Relaxed surfaces of Fe7Pt6 (R-3m)

Miller indices refer to the conventional cell with roughly a = 4.8 Å, c = 26.2 Å. A slab's termination, or an adsorbate's site, needn't be the most stable one. Unless it was free, the lattice is the bulk crystal's, which may come from another functional.

A (0001) slab (14 Fe and 12 Pt atoms, net moment 45.8 μB), relaxed in r2SCAN with the first 12 atoms held:
26
Lattice="4.8323 0 0 -2.4162 4.1849 0 0 0 29.9248" pbc="T T F"
Fe 1.214 0.701 11.779
Fe 3.618 0.701 11.779
Fe 2.416 2.783 11.779
Pt 0 2.79 13.466
Fe 0 0 13.792
Pt 2.416 1.395 14.119
Fe 0 1.402 15.806
Fe -1.202 3.484 15.806
Fe 1.202 3.484 15.806
Pt 2.416 1.395 16.869
Pt 0 2.79 18.124
Pt 0 0 18.157
Fe 1.208 0.698 7.214
Fe 3.624 0.698 7.214
Fe 2.416 2.79 7.214
Pt 0 2.79 8.035
Pt 0 0 9.473
Pt 2.416 1.395 9.481
Pt 0 2.79 10.661
Pt 2.416 1.395 19.403
Fe 0 1.406 20.491
Fe -1.199 3.482 20.491
Fe 1.199 3.482 20.491
Pt 2.416 1.395 22.123
Pt 0 0 22.63
Fe 0 2.79 22.73

A (01-12) slab (21 Fe and 18 Pt atoms, net moment 69.3 μB), relaxed in r2SCAN:
39
Lattice="4.8323 0 0 0 9.1327 0 0 0 24.8561" pbc="T T F"
Fe 1.205 4.866 7.179
Fe 3.628 4.866 7.179
Pt 0 2.522 7.338
Pt 2.416 7.208 7.466
Fe 0 8.956 7.469
Pt 2.416 0.733 7.863
Fe 0 6.578 8.423
Pt 2.416 3.161 8.761
Fe 0 4.236 9.203
Fe 1.211 8.329 9.639
Fe 3.622 8.329 9.639
Pt 0 1.573 9.833
Pt 2.416 5.74 9.77
Pt 2.416 1.156 11.116
Fe 1.201 3.561 11.166
Fe 3.631 3.561 11.166
Pt 0 6.032 11.203
Fe 2.416 7.641 11.652
Pt 0 8.667 11.97
Fe 2.416 5.297 12.428
Pt 0 1.928 12.886
Fe 2.416 2.954 13.204
Pt 2.416 0.306 13.74
Pt 0 4.563 13.653
Fe 1.201 7.034 13.69
Fe 3.631 7.034 13.69
Pt 0 9.022 15.023
Pt 2.416 4.855 15.086
Fe 1.211 2.266 15.217
Fe 3.622 2.266 15.217
Fe 0 6.359 15.653
Pt 2.416 7.434 16.095
Fe 0 4.017 16.433
Pt 2.416 0.729 16.993
Fe 0 1.639 17.387
Pt 2.416 3.387 17.391
Pt 0 8.073 17.518
Fe 1.205 5.729 17.677
Fe 3.628 5.729 17.677

A (10-11) slab (21 Fe and 18 Pt atoms, net moment 69.4 μB), relaxed in r2SCAN:
39
Lattice="4.8323 0 0 -2.4162 8.8073 0 0 0 26.2135" pbc="T T F"
Fe 0 1.799 7.208
Pt 2.416 2.905 7.401
Pt 2.416 0.187 7.817
Pt 0 4.198 8.309
Fe -1.192 6.624 8.385
Fe 1.192 6.624 8.385
Fe 2.416 8.757 8.883
Fe 1.197 2.073 9.448
Fe 3.636 2.073 9.448
Pt 2.416 4.589 9.615
Pt 0 8.704 10.547
Fe 2.416 7.049 10.572
Pt 0 5.988 10.671
Pt 0 3.52 11.338
Fe 2.416 2.478 11.47
Pt 0 0.785 11.693
Pt 2.416 4.977 12.379
Fe -1.212 7.339 12.66
Fe 1.212 7.339 12.66
Fe 2.416 0.663 13.107
Fe 1.204 2.794 13.554
Fe 3.629 2.794 13.554
Pt 0 5.156 13.834
Pt 0 0.54 14.52
Fe 0 7.655 14.743
Pt 2.416 6.613 14.876
Pt 2.416 4.145 15.543
Fe 0 3.084 15.641
Pt 2.416 1.429 15.666
Pt 0 5.544 16.598
Fe -1.219 8.06 16.766
Fe 1.219 8.06 16.766
Fe 0 1.376 17.331
Fe 1.224 3.509 17.828
Fe 3.608 3.509 17.828
Pt 2.416 5.935 17.905
Pt 2.416 1.139 18.397
Pt 0 7.228 18.813
Fe 2.416 8.334 19.005

A (11-20) slab (35 Fe and 30 Pt atoms, net moment 116.1 μB), relaxed in r2SCAN:
65
Lattice="8.3698 0 0 2.7899 8.6962 0 0 0 26.3125" pbc="T T F"
Fe 3.24 2.024 7.22
Fe 7.919 6.672 7.22
Fe 5.652 2.089 8.097
Fe 5.508 6.607 8.097
Fe 4.185 0 8.334
Pt 4.192 4.276 8.344
Pt 6.968 4.42 8.344
Pt 1.499 0.325 8.496
Pt 1.413 3.078 8.469
Pt 9.747 5.618 8.469
Pt 9.661 8.372 8.496
Fe 7.701 1.988 9.304
Fe 3.459 6.708 9.304
Fe 3.566 1.992 9.545
Fe 7.593 6.704 9.545
Fe 0 0 10.722
Pt 5.679 3.064 10.658
Pt 8.357 4.32 10.748
Pt 2.803 4.376 10.748
Pt 5.481 5.632 10.658
Pt 5.543 0.34 10.842
Fe 1.427 1.999 10.775
Fe 9.732 6.697 10.775
Pt 5.617 8.356 10.842
Fe 7.669 2.005 11.924
Fe 3.49 6.691 11.924
Fe 3.527 2.051 11.95
Fe 7.633 6.645 11.95
Fe 4.185 0 13.156
Pt 1.372 0.333 13.156
Fe 5.616 2.043 13.156
Pt 1.395 3.075 13.156
Pt 6.977 4.326 13.156
Pt 4.183 4.371 13.156
Pt 9.764 5.621 13.156
Fe 5.544 6.653 13.156
Pt 9.788 8.363 13.156
Fe 7.669 2.005 14.388
Fe 3.527 2.051 14.362
Fe 7.633 6.645 14.362
Fe 3.49 6.691 14.388
Pt 5.543 0.34 15.47
Fe 1.427 1.999 15.538
Fe 9.732 6.697 15.538
Pt 5.617 8.356 15.47
Fe 0 0 15.591
Pt 8.357 4.32 15.564
Pt 2.803 4.376 15.564
Pt 5.679 3.064 15.655
Pt 5.481 5.632 15.655
Fe 3.566 1.992 16.767
Fe 7.593 6.704 16.767
Fe 7.701 1.988 17.009
Fe 3.459 6.708 17.009
Pt 1.499 0.325 17.817
Pt 1.413 3.078 17.844
Pt 9.747 5.618 17.844
Pt 9.661 8.372 17.817
Fe 4.185 0 17.979
Pt 4.192 4.276 17.968
Pt 6.968 4.42 17.968
Fe 5.652 2.089 18.215
Fe 5.508 6.607 18.215
Fe 3.24 2.024 19.092
Fe 7.919 6.672 19.092

A (10-14) slab (42 Fe and 36 Pt atoms, net moment 139.9 μB), relaxed in r2SCAN:
78
Lattice="9.6646 0 0 0 10.3324 0 0 0 24.7865" pbc="T T F"
Fe 9.66 0.309 7.372
Fe 3.607 8 7.651
Fe 6.066 8.011 7.658
Fe 1.231 8.208 7.689
Fe 8.441 8.206 7.684
Pt 9.663 4.345 7.992
Pt 4.835 4.376 7.983
Fe 2.448 3.041 8.171
Fe 7.218 3.039 8.183
Pt 2.385 5.779 8.322
Pt 7.28 5.781 8.327
Pt 2.344 0.469 8.545
Pt 7.318 0.463 8.551
Fe 4.833 9.626 9.022
Pt 4.833 1.892 9.258
Pt 9.662 1.906 9.324
Fe 0 9.387 9.348
Pt 0 6.703 9.46
Pt 4.835 6.718 9.493
Pt 2.494 8.47 9.928
Pt 7.178 8.464 9.933
Fe 1.21 4.318 10.188
Fe 3.616 4.344 10.172
Fe 6.048 4.345 10.181
Fe 8.451 4.322 10.197
Fe 2.437 2.27 10.56
Fe 7.228 2.27 10.566
Fe 3.65 0.17 11.04
Fe 6.019 0.166 11.047
Fe 1.214 0.187 11.091
Fe 8.45 0.183 11.098
Pt 2.409 6.383 11.387
Pt 7.253 6.389 11.41
Pt 4.832 8.175 11.796
Pt 9.664 8.167 11.798
Fe 4.844 5.462 11.939
Fe 9.651 5.469 11.94
Pt 4.837 2.746 11.999
Pt 9.66 2.754 12.036
Fe 2.43 1.311 12.847
Fe 7.237 1.318 12.848
Pt 2.42 4.026 12.751
Pt 7.244 4.034 12.787
Pt 2.417 8.946 12.988
Pt 7.248 8.938 12.991
Pt 0.008 0.397 13.399
Pt 4.828 0.391 13.376
Fe 1.202 6.593 13.696
Fe 3.63 6.597 13.688
Fe 6.061 6.614 13.74
Fe 8.43 6.61 13.746
Fe 4.853 4.51 14.22
Fe 9.644 4.51 14.226
Fe 6.032 2.435 14.606
Fe 8.465 2.436 14.615
Fe 1.206 2.462 14.598
Fe 3.63 2.458 14.59
Pt 4.903 8.649 14.854
Pt 9.586 8.642 14.858
Pt 2.416 0.077 15.326
Pt 7.246 0.062 15.293
Fe 2.416 7.725 15.439
Pt 2.419 4.874 15.463
Pt 7.248 4.888 15.529
Fe 7.248 7.487 15.764
Pt 0.072 6.311 16.242
Pt 4.763 6.317 16.236
Pt 0.031 1.001 16.464
Pt 4.801 0.999 16.46
Fe 4.862 3.741 16.603
Fe 9.633 3.739 16.616
Pt 2.418 2.435 16.794
Pt 7.246 2.404 16.804
Fe 1.185 8.904 17.097
Fe 3.64 8.906 17.103
Fe 6.015 9.101 17.128
Fe 8.474 9.112 17.135
Fe 2.421 6.471 17.415

A (01-15) slab (28 Fe and 24 Pt atoms, net moment 91.9 μB), relaxed in r2SCAN:
52
Lattice="4.8323 0 0 2.4162 11.1477 0 0 0 27.627" pbc="T T F"
Fe 3.611 7.372 7.295
Fe 6.054 7.372 7.295
Pt 2.416 5.029 8.131
Pt 2.416 9.484 8.301
Pt 4.832 3.486 8.617
Fe 4.832 6 8.75
Fe 4.832 11.07 8.803
Fe 4.832 8.498 8.981
Pt 4.832 0.74 9.43
Pt 2.416 2.509 9.474
Pt 2.416 7.232 9.846
Fe 1.205 4.751 10.464
Fe 3.627 4.751 10.464
Fe 3.616 9.811 10.666
Fe 6.049 9.811 10.666
Pt 4.832 7.029 11.328
Pt 4.832 2.512 11.371
Pt 2.416 0.819 11.64
Fe 2.416 3.42 12.059
Fe 2.416 5.894 12.234
Fe 2.416 8.397 12.251
Pt 2.416 11.05 12.745
Pt 4.832 9.25 12.937
Pt 4.832 4.74 13.057
Fe 1.218 2.106 13.684
Fe 3.614 2.106 13.684
Fe 3.634 7.097 13.943
Fe 6.03 7.097 13.943
Pt 2.416 4.463 14.57
Pt 4.832 11.102 14.69
Pt 2.416 9.301 14.882
Fe 4.832 0.807 15.376
Fe 4.832 3.309 15.393
Fe 4.832 5.784 15.568
Pt 4.832 8.385 15.987
Pt 2.416 2.175 16.299
Pt 2.416 6.691 16.256
Fe 3.616 10.54 16.961
Fe 6.049 10.54 16.961
Fe 1.211 4.453 17.163
Fe 3.621 4.453 17.163
Pt 4.832 1.972 17.781
Pt 4.832 6.694 18.153
Pt 2.416 8.463 18.197
Fe 2.416 0.705 18.646
Fe 4.832 9.282 18.824
Fe 2.416 3.204 18.877
Pt 2.416 5.718 19.01
Pt 2.416 10.867 19.326
Pt 4.832 4.174 19.496
Fe 1.194 1.832 20.332
Fe 3.638 1.832 20.332

A (1 0 -1 10) slab (35 Fe and 30 Pt atoms, net moment 116 μB), relaxed in r2SCAN with the first 21 atoms held:
65
Lattice="4.8323 0 0 0 16.4382 0 0 0 25.053" pbc="T T F"
Pt 2.416 6.091 10.523
Fe 1.202 1.891 10.662
Fe 3.63 1.891 10.662
Pt 0 14.129 10.814
Fe 2.416 10.53 11.301
Fe 0 7.103 11.538
Fe 2.416 3.676 11.774
Pt 0 0.076 12.262
Fe 1.202 12.314 12.414
Fe 3.63 12.314 12.414
Pt 2.416 8.114 12.553
Pt 2.416 14.649 12.617
Pt 0 3.107 12.673
Pt 0 9.643 12.737
Fe 1.214 5.443 12.876
Fe 3.618 5.443 12.876
Pt 2.416 1.243 13.027
Fe 0 14.081 13.515
Fe 2.416 10.654 13.752
Fe 0 7.227 13.988
Pt 2.416 3.627 14.476
Fe 0 0.48 7.258
Fe 2.416 12.676 7.428
Fe 1.205 5.153 8.022
Fe 3.627 5.153 8.022
Pt 2.416 7.624 8.147
Pt 0 9.303 8.092
Pt 2.416 0.981 8.209
Pt 0 12.538 8.162
Pt 0 2.696 8.412
Fe 1.219 14.794 8.377
Fe 3.613 14.794 8.377
Pt 2.416 10.446 8.63
Fe 0 6.945 9.026
Fe 2.416 3.515 9.215
Fe 0 0.113 9.559
Pt 2.416 12.919 10.002
Fe 1.218 8.729 10.251
Fe 3.614 8.729 10.251
Pt 0 4.618 10.405
Pt 0 11.132 10.374
Pt 2.416 15.947 10.442
Fe 1.218 15.895 14.613
Fe 3.614 15.895 14.613
Pt 0 11.63 14.807
Pt 0 1.85 14.878
Pt 2.416 6.638 14.913
Pt 2.416 13.082 14.86
Fe 1.198 9.034 15.045
Fe 3.634 9.034 15.045
Pt 0 4.891 15.268
Fe 2.416 1.122 15.973
Fe 0 14.143 16.033
Fe 2.416 10.808 16.283
Pt 0 7.32 16.675
Fe 1.201 3.062 16.836
Fe 3.631 3.062 16.836
Pt 2.416 14.998 16.816
Pt 0 0.128 16.865
Pt 2.416 5.296 17.168
Pt 2.416 8.45 17.21
Pt 0 10.113 17.17
Fe 1.208 12.578 17.309
Fe 3.624 12.578 17.309
Fe 0 5.121 17.887

A (11-26) slab (35 Fe and 30 Pt atoms, net moment 116.5 μB), relaxed in r2SCAN:
65
Lattice="8.3698 0 0 2.7899 9.9486 0 0 0 24.6241" pbc="T T F"
Fe 5.543 7.143 7.301
Pt 5.684 2.411 7.658
Fe 7.846 0.988 7.835
Fe 3.411 1.238 7.888
Fe 7.738 6.39 8.049
Fe 3.374 6.457 8.06
Fe 7.059 8.775 8.119
Pt 9.813 8.355 8.173
Pt 2.755 3.903 8.255
Pt 8.359 3.861 8.256
Pt 4.207 9.023 8.355
Pt 5.557 4.879 8.521
Fe 5.624 0.534 9.142
Fe 9.734 5.844 9.246
Pt 1.405 1.593 9.388
Pt 5.58 7.237 10.031
Fe 3.455 0.025 10.061
Fe 7.738 0.058 10.096
Pt 4.202 2.646 10.195
Pt 6.985 2.631 10.25
Fe 7.623 5.281 10.231
Fe 2.81 7.584 10.236
Fe 3.521 5.256 10.255
Pt 8.315 7.861 10.426
Pt 1.364 3.719 10.859
Fe 4.208 9.392 11.161
Fe 5.569 4.665 11.31
Pt 5.59 0.339 11.697
Pt 9.766 6.14 12.172
Fe 6.29 8.777 12.204
Pt 2.793 1.451 12.269
Fe 6.975 6.428 12.312
Fe 10.462 8.785 12.256
Pt 8.366 1.456 12.355
Fe 3.487 4.071 12.368
Fe 7.66 4.079 12.42
Pt 4.184 6.716 12.452
Pt 5.57 2.568 12.927
Fe 8.381 8.19 13.314
Fe 1.372 3.464 13.463
Pt 4.216 9.137 13.765
Pt 5.635 4.995 14.198
Pt 4.174 0.276 14.374
Pt 6.958 0.261 14.429
Fe 2.77 5.271 14.388
Fe 6.327 7.574 14.393
Fe 10.429 7.599 14.369
Fe 3.422 2.849 14.528
Fe 7.704 2.882 14.563
Pt 8.369 5.618 14.593
Pt 1.385 1.314 15.236
Fe 4.215 7.011 15.378
Fe 5.536 2.373 15.482
Pt 8.392 7.977 16.103
Pt 1.373 3.833 16.269
Pt 2.825 8.952 16.369
Pt 5.591 8.995 16.368
Fe 6.89 4.08 16.505
Pt 4.137 4.5 16.451
Fe 2.206 6.399 16.564
Fe 6.212 6.466 16.575
Fe 7.749 1.669 16.736
Fe 3.314 1.919 16.789
Pt 5.476 0.496 16.967
Fe 8.407 5.712 17.323

A (11-23) slab (35 Fe and 30 Pt atoms, net moment 116.7 μB), relaxed in r2SCAN with the first 23 atoms held:
65
Lattice="8.3698 0 0 -1.395 9.0256 0 0 0 25.7796" pbc="T T F"
Pt 5.58 8.064 11.059
Fe 2.79 8.379 11.147
Pt 0 8.693 11.234
Fe 5.587 1.293 11.686
Fe -0.694 6.117 11.766
Fe 3.491 6.114 11.777
Pt 1.395 2.318 11.97
Pt 6.975 3.527 12.306
Pt 4.185 3.558 12.315
Pt 1.395 4.767 12.651
Fe 7.669 0.972 12.844
Fe 3.484 0.968 12.855
Fe 5.573 5.792 12.936
Pt 1.395 7.418 13.387
Fe 6.975 7.732 13.475
Pt 4.185 8.046 13.562
Fe 1.402 0.647 14.014
Fe -0.694 5.467 14.105
Fe 3.491 5.47 14.094
Pt 5.58 1.671 14.298
Pt 0 2.911 14.643
Pt 2.79 2.88 14.634
Pt 5.58 4.121 14.979
Fe -0.328 7.324 7.178
Fe 3.135 7.589 7.25
Pt 1.484 3.317 7.548
Pt 4.199 4.973 7.805
Pt 6.974 4.983 7.804
Fe 3.652 1.973 8.009
Fe 7.528 2.346 8.074
Pt 1.47 5.862 8.081
Fe 5.565 7.122 8.102
Fe -0.007 0.045 8.699
Pt 1.364 8.623 8.764
Pt 5.627 0.308 8.858
Fe 1.415 1.86 9.437
Fe -0.734 6.824 9.433
Fe 3.553 6.808 9.417
Pt 5.524 2.979 9.461
Pt -0.009 4.186 10.014
Pt 2.809 4.164 10.022
Pt 5.586 5.408 10.35
Fe 3.537 1.619 10.45
Fe 7.616 1.617 10.46
Fe 1.393 6.42 10.624
Fe 3.449 0.331 15.211
Fe 7.707 0.314 15.229
Fe 1.386 5.18 15.217
Pt 5.639 6.786 15.61
Fe 2.787 7.133 15.731
Pt -0.035 7.475 15.813
Fe 5.603 0.034 16.353
Fe -0.697 4.782 16.539
Fe 3.506 4.802 16.595
Pt 1.426 1.043 16.786
Pt 4.182 2.196 16.897
Pt 6.974 2.21 16.881
Pt 1.392 3.576 17.168
Fe 6.225 8.849 17.646
Fe 5.55 4.219 17.675
Pt 1.426 6.212 17.744
Fe 2.22 8.795 17.664
Fe 6.73 6.511 17.94
Pt 4.162 6.936 17.908
Fe 0.046 8.121 18.5

A (01-18) slab (28 Fe and 24 Pt atoms, net moment 93.2 μB), relaxed in r2SCAN with the first 21 atoms held:
52
Lattice="4.8323 0 0 0 14.1479 0 0 0 23.956" pbc="T T F"
Fe 1.214 6.861 10.235
Fe 3.618 6.861 10.235
Pt 0 9.546 10.282
Fe 2.416 13.19 10.409
Pt 0 2.683 10.552
Pt 2.416 4.554 10.685
Pt 0 13.838 11.252
Pt 2.416 1.562 11.384
Fe 0 5.202 11.528
Pt 2.416 8.847 11.654
Fe 1.202 11.532 11.701
Fe 3.63 11.532 11.701
Fe 0 7.546 12.255
Fe 1.202 3.56 12.808
Fe 3.63 3.56 12.808
Pt 2.416 6.245 12.855
Fe 0 9.889 12.981
Pt 2.416 13.529 13.125
Pt 0 1.253 13.257
Pt 2.416 10.537 13.824
Pt 0 12.409 13.957
Fe 0 13.712 7.295
Fe 1.208 10.265 7.729
Fe 3.624 10.265 7.729
Fe 0 2.598 7.825
Pt 2.416 12.733 7.88
Pt 0 7.771 8.062
Pt 2.416 6.028 8.171
Pt 2.416 2.961 8.603
Pt 0 4.932 8.843
Fe 2.416 8.463 8.831
Fe 1.204 0.72 9.071
Fe 3.629 0.72 9.071
Pt 0 12.085 9.156
Fe 2.416 10.761 9.702
Fe 2.416 1.884 14.043
Fe 1.211 8.172 14.245
Fe 3.621 8.172 14.245
Pt 0 5.579 14.26
Fe 2.416 4.321 14.79
Pt 0 2.946 15.384
Fe 1.184 0.322 15.487
Fe 3.648 0.322 15.487
Pt 0 10.087 15.646
Fe 2.416 6.612 15.681
Pt 2.416 12.233 15.827
Pt 2.416 9.04 16.308
Pt 2.416 2.435 16.521
Pt 0 7.306 16.46
Fe 0 12.408 16.573
Fe 1.202 4.827 16.774
Fe 3.631 4.827 16.774

A (02-21) slab (35 Fe and 30 Pt atoms, net moment 116.4 μB), relaxed in r2SCAN with the first 21 atoms held:
65
Lattice="4.8323 0 0 -2.4162 17.4482 0 0 0 24.2998" pbc="T T F"
Pt 0 5.378 10.34
Fe 2.416 6.438 10.432
Fe -1.214 15.162 10.422
Fe 1.214 15.162 10.422
Pt 0 8.12 10.56
Pt 0 12.763 10.933
Fe 0 17.114 11.282
Pt 2.416 4.016 11.63
Pt 2.416 8.659 12.003
Fe 1.202 1.617 12.141
Fe 3.63 1.617 12.141
Fe 0 10.341 12.131
Pt 2.416 11.401 12.223
Pt 2.416 13.935 12.426
Fe 1.214 6.271 12.508
Fe 3.618 6.271 12.508
Fe 0 14.994 12.518
Pt 2.416 16.677 12.646
Pt 0 3.872 13.018
Fe 0 8.222 13.367
Pt 0 12.572 13.716
Fe 2.416 17.389 7.378
Pt 0 4.368 7.754
Fe 2.416 10.647 7.83
Fe 1.213 2.076 7.947
Fe 3.619 2.076 7.947
Pt 0 9.006 8.039
Pt 0 11.696 8.161
Fe 2.416 15.181 8.226
Fe 1.195 6.633 8.255
Fe 3.637 6.633 8.255
Pt 0 17.139 8.348
Pt 0 14.29 8.372
Pt 2.416 4.276 8.799
Fe 2.416 8.545 9.151
Pt 2.416 12.868 9.391
Pt 0 0.055 9.923
Fe 2.416 1.799 9.99
Fe -1.214 10.51 10.056
Fe 1.214 10.51 10.056
Pt 0 2.82 10.186
Pt 0 17.253 13.962
Fe 0 1.471 14.272
Pt 2.416 2.499 14.303
Fe -1.24 10.193 14.256
Fe 1.24 10.193 14.256
Pt 2.416 5.059 14.457
Fe 0 6.078 14.618
Fe -1.217 14.824 14.594
Fe 1.217 14.824 14.594
Pt 2.416 7.772 14.732
Pt 2.416 12.417 15.333
Fe 2.416 16.836 15.504
Pt 0 3.708 15.882
Pt 0 8.343 16.035
Pt 0 11.037 16.272
Fe 1.22 1.358 16.423
Fe 3.613 1.358 16.423
Fe 2.416 9.757 16.45
Pt 0 13.656 16.485
Pt 0 16.391 16.537
Fe 1.219 6.072 16.634
Fe 3.613 6.072 16.634
Fe 2.416 14.709 16.815
Pt 2.416 3.685 16.865

A (10-17) slab (28 Fe and 24 Pt atoms, net moment 93.1 μB), relaxed in r2SCAN:
52
Lattice="4.8323 0 0 -2.4162 13.0757 0 0 0 24.9123" pbc="T T F"
Pt 0 6.049 7.385
Fe -1.216 8.619 7.375
Fe 1.216 8.619 7.375
Fe 0 3.202 7.78
Pt 2.416 11.107 7.829
Pt 0 12.752 8.052
Fe 2.416 6.729 8.242
Pt 2.416 2.667 8.503
Fe 0 10.269 8.571
Pt 0 0.762 8.747
Fe 1.214 4.804 9.317
Fe 3.618 4.804 9.317
Pt 0 7.728 9.573
Pt 2.416 9.185 9.864
Fe -1.222 11.799 10.082
Fe 1.222 11.799 10.082
Pt 2.416 1.093 10.595
Pt 0 2.826 10.6
Fe 2.416 6.505 10.678
Fe 0 9.95 11.071
Fe 0 0.305 11.42
Pt 0 5.768 11.46
Pt 2.416 3.913 11.565
Fe -1.221 8.068 12.082
Fe 1.221 8.068 12.082
Pt 2.416 10.742 12.289
Pt 0 12.284 12.623
Fe 1.221 1.882 12.831
Fe 3.612 1.882 12.831
Pt 2.416 6.037 13.348
Pt 0 4.183 13.452
Fe 0 9.645 13.492
Fe 0 0.001 13.841
Fe 2.416 3.445 14.235
Pt 0 7.124 14.312
Pt 2.416 8.857 14.317
Fe -1.194 11.227 14.83
Fe 1.194 11.227 14.83
Pt 2.416 0.766 15.048
Pt 0 2.222 15.339
Fe 1.214 5.146 15.596
Fe 3.618 5.146 15.596
Pt 0 9.189 16.165
Fe 2.416 12.757 16.342
Pt 2.416 7.284 16.41
Fe 2.416 3.222 16.671
Pt 2.416 10.274 16.861
Fe 0 6.749 17.133
Pt 0 11.92 17.084
Fe 1.216 1.332 17.538
Fe 3.616 1.332 17.538
Pt 0 3.901 17.527

A (20-25) slab (42 Fe and 36 Pt atoms, net moment 139.5 μB), relaxed in r2SCAN:
78
Lattice="4.8323 0 0 -2.4162 18.7387 0 0 0 24.9824" pbc="T T F"
Pt 0 1.03 7.402
Fe 1.212 9.276 7.442
Fe 3.624 9.275 7.443
Fe 0 18.507 7.395
Pt 2.419 11.57 7.535
Fe 2.419 14.443 7.478
Pt -0.001 15.943 7.525
Fe 0.001 7.024 7.606
Fe 1.228 4.706 7.688
Fe 3.606 4.706 7.688
Pt 2.417 2.375 7.997
Pt 0.002 13.327 8.04
Pt 2.416 17.136 8.286
Pt 2.417 7.117 8.472
Pt 0.001 10.945 9.021
Pt 0.001 3.015 9.291
Fe 2.417 9.874 9.418
Fe 1.215 0.578 9.57
Fe 3.618 0.577 9.57
Fe 0 5.644 9.576
Fe -1.232 15.031 9.649
Fe 1.233 15.032 9.648
Fe 0 17.241 9.688
Pt 2.416 12.673 9.944
Pt 2.416 4.713 10.009
Pt 0.001 8.302 9.972
Pt 2.416 2.386 11.108
Pt 2.416 17.438 11.13
Pt 0 13.117 11.217
Fe 2.416 8.55 11.422
Fe -1.204 10.721 11.38
Fe 1.205 10.721 11.38
Fe 0 1.362 11.497
Fe 1.197 6.432 11.539
Fe 3.636 6.433 11.538
Fe 0 15.836 11.652
Pt 0 4.026 11.836
Pt 2.415 14.848 12.008
Pt 0 18.57 12.168
Pt 0 8.76 12.815
Pt 2.417 12.481 12.974
Pt 2.416 4.565 13.147
Fe 0 11.493 13.33
Fe 1.219 2.158 13.444
Fe 3.613 2.158 13.444
Fe 2.417 7.228 13.486
Fe 0 0.041 13.561
Fe -1.205 16.609 13.602
Fe 1.204 16.609 13.602
Pt 0 14.212 13.766
Pt 0 6.204 13.874
Pt 2.416 9.891 13.852
Pt 2.416 0.289 15.011
Pt 0 3.877 14.973
Pt 2.416 14.656 15.039
Fe 0 10.088 15.294
Fe -1.233 12.297 15.335
Fe 1.232 12.298 15.334
Fe 2.416 2.947 15.407
Fe 1.202 8.013 15.412
Fe 3.631 8.013 15.412
Fe 2.415 17.456 15.565
Pt 2.415 5.575 15.691
Pt -0.001 16.384 15.961
Pt -0.001 1.474 16.51
Pt 2.416 10.194 16.697
Pt -0.002 14.002 16.943
Pt -0.001 6.215 16.985
Fe 1.188 3.885 17.294
Fe 3.643 3.885 17.294
Fe 2.415 1.566 17.377
Pt 2.413 15.759 17.447
Pt 0.001 11.386 17.457
Fe 2.414 12.886 17.504
Fe -1.212 18.054 17.54
Fe 1.209 18.054 17.54
Pt 2.416 7.561 17.581
Fe 0 8.823 17.587
